Relaxed crystal structures

LaCo4Si3P9 (R3), relaxed in r2SCAN:
{"group": "R3", "cell": {"a": 11.099, "c": 6.784}, "sites": [["La", "3a", 0, 0, 0], ["Co", "3a", 0, 0, 0.5032], ["Co", "9b", 0.3358, 0.1631, 0.1611], ["P", "9b", 0.1693, 0.9853, 0.3324], ["P", "9b", 0.8306, 0.0151, 0.6667], ["Si", "9b", 0.0653, 0.7762, 0.1304], ["P", "9b", 0.9306, 0.217, 0.8608]]}

LaFe3CoP12 (R-3), relaxed in r2SCAN:
{"group": "R-3", "cell": {"a": 11.023, "c": 6.762}, "sites": [["La", "3a", 0, 0, 0], ["Co", "3b", 0, 0, 0.5], ["Fe", "9d", "1/3", "1/6", "1/6"], ["P", "18f", 0.1691, 0.9832, 0.3338], ["P", "18f", 0.067, 0.7818, 0.1335]]}

SrCo4Si2P10 (Pnnm), relaxed in r2SCAN:
{"group": "Pnnm", "cell": {"a": 7.811, "b": 7.786, "c": 7.889}, "sites": [["Sr", "2a", 0, 0, 0], ["Co", "8h", 0.2509, 0.2501, 0.2522], ["Si", "4g", 0.3584, 0.1513, 0], ["P", "4g", 0.3488, 0.8515, 0], ["P", "8h", 0.0001, 0.3521, 0.1522], ["P", "8h", 0.1495, -0.0018, 0.3528]]}

FeCo2P6 (Pnnm), relaxed in r2SCAN:
{"group": "Pnnm", "cell": {"a": 4.806, "b": 5.566, "c": 8.635}, "sites": [["Fe", "2a", 0, 0, 0], ["Co", "4e", 0, 0, 0.3144], ["P", "4g", 0.186, 0.3764, 0], ["P", "8h", 0.1724, 0.368, 0.3359]]}

Co2NiP6 (P21/c), relaxed in r2SCAN:
{"group": "P2_1/c", "cell": {"a": 9.474, "b": 5.501, "c": 5.583, "beta": 125.38}, "sites": [["Ni", "2a", 0, 0, 0], ["Co", "4e", 0.3506, 0.0021, -0.0288], ["P", "4e", 0.0713, 0.3798, 0.1939], ["P", "4e", 0.3949, 0.3734, 0.1487], ["P", "4e", 0.7205, 0.3722, 0.2245]]}

Co3RhP8 (P1), relaxed in r2SCAN:
{"group": "P1", "cell": {"a": 5.59, "b": 5.602, "c": 5.663, "alpha": 89.99, "beta": 113.9, "gamma": 89.99}, "sites": [["Rh", "1a", 0.2279, 0.0018, 0.2122], ["Co", "1a", 0.7711, 0.5027, 0.2884], ["Co", "1a", 0.7711, 0.9976, 0.7883], ["Co", "1a", 0.2266, 0.4995, 0.7122], ["P", "1a", 0.1554, 0.1312, 0.8062], ["P", "1a", 0.8386, 0.6277, 0.6805], ["P", "1a", 0.8271, 0.8702, 0.1781], ["P", "1a", 0.1579, 0.3832, 0.3207], ["P", "1a", 0.3448, 0.6162, 0.1289], ["P", "1a", 0.6701, 0.129, 0.374], ["P", "1a", 0.6564, 0.3748, 0.8669], ["P", "1a", 0.3475, 0.8721, 0.6444]]}

Co3SiP5 (Pmn21), relaxed in r2SCAN:
{"group": "Pmn2_1", "cell": {"a": 8.376, "b": 4.932, "c": 5.623}, "sites": [["Co", "2a", 0, 0.7445, 0], ["Co", "4b", 0.3298, 0.746, 0.0108], ["Si", "2a", 0, 0.9186, 0.3723], ["P", "2a", 0, 0.5706, 0.6345], ["P", "4b", 0.3312, 0.925, 0.3809], ["P", "4b", 0.3369, 0.5788, 0.6379]]}

Co3SiP5 (Pmn21), no spin, relaxed in r2SCAN:
{"group": "Pmn2_1", "cell": {"a": 8.52, "b": 4.883, "c": 5.588}, "sites": [["Co", "2a", 0, 0.7425, 0], ["Co", "4b", 0.3139, 0.7453, 0.0095], ["Si", "2a", 0, 0.9279, 0.3789], ["P", "2a", 0, 0.5555, 0.6275], ["P", "4b", 0.3304, 0.9237, 0.3757], ["P", "4b", 0.3363, 0.5808, 0.6397]]}

Co3SiP5 (Pmn21), relaxed in PBEsol:
{"group": "Pmn2_1", "cell": {"a": 8.364, "b": 4.887, "c": 5.553}, "sites": [["Co", "2a", 0, 0.7428, 0], ["Co", "4b", 0.3166, 0.7454, 0.0108], ["Si", "2a", 0, 0.927, 0.3765], ["P", "2a", 0, 0.5589, 0.6319], ["P", "4b", 0.3314, 0.9242, 0.3756], ["P", "4b", 0.3364, 0.5806, 0.6423]]}

CoSiP3 (P21), relaxed in r2SCAN:
{"group": "P2_1", "cell": {"a": 4.646, "b": 4.683, "c": 6.858, "beta": 100.16}, "sites": [["Co", "2a", 0.006, 0, 0.7547], ["P", "2a", 0.7938, 0.8178, 1.0031], ["P", "2a", 0.202, 0.1899, 0.498], ["Si", "2a", 0.6354, 0.3333, 0.6637], ["P", "2a", 0.3838, 0.6548, 0.8341]]}

TiCo2P6 (P21/c), relaxed in PBEsol:
{"group": "P2_1/c", "cell": {"a": 8.55, "b": 5.771, "c": 5.713, "beta": 118.6}, "sites": [["Ti", "2a", 0, 0, 0], ["Co", "4e", 0.3464, -0.0073, 1.0012], ["P", "4e", 0.0825, 0.3854, 0.168], ["P", "4e", 0.3935, 0.3677, 0.1666], ["P", "4e", 0.708, 0.3688, 0.1643]]}

CoP2 (P21/c), relaxed in PBEsol:
{"group": "P2_1/c", "cell": {"a": 5.475, "b": 5.484, "c": 5.555, "beta": 114.55}, "sites": [["Co", "4e", 0.2277, 0.001, 0.2101], ["P", "4e", 0.1604, 0.1297, 0.8167], ["P", "4e", 0.3429, 0.6284, 0.1294]]}
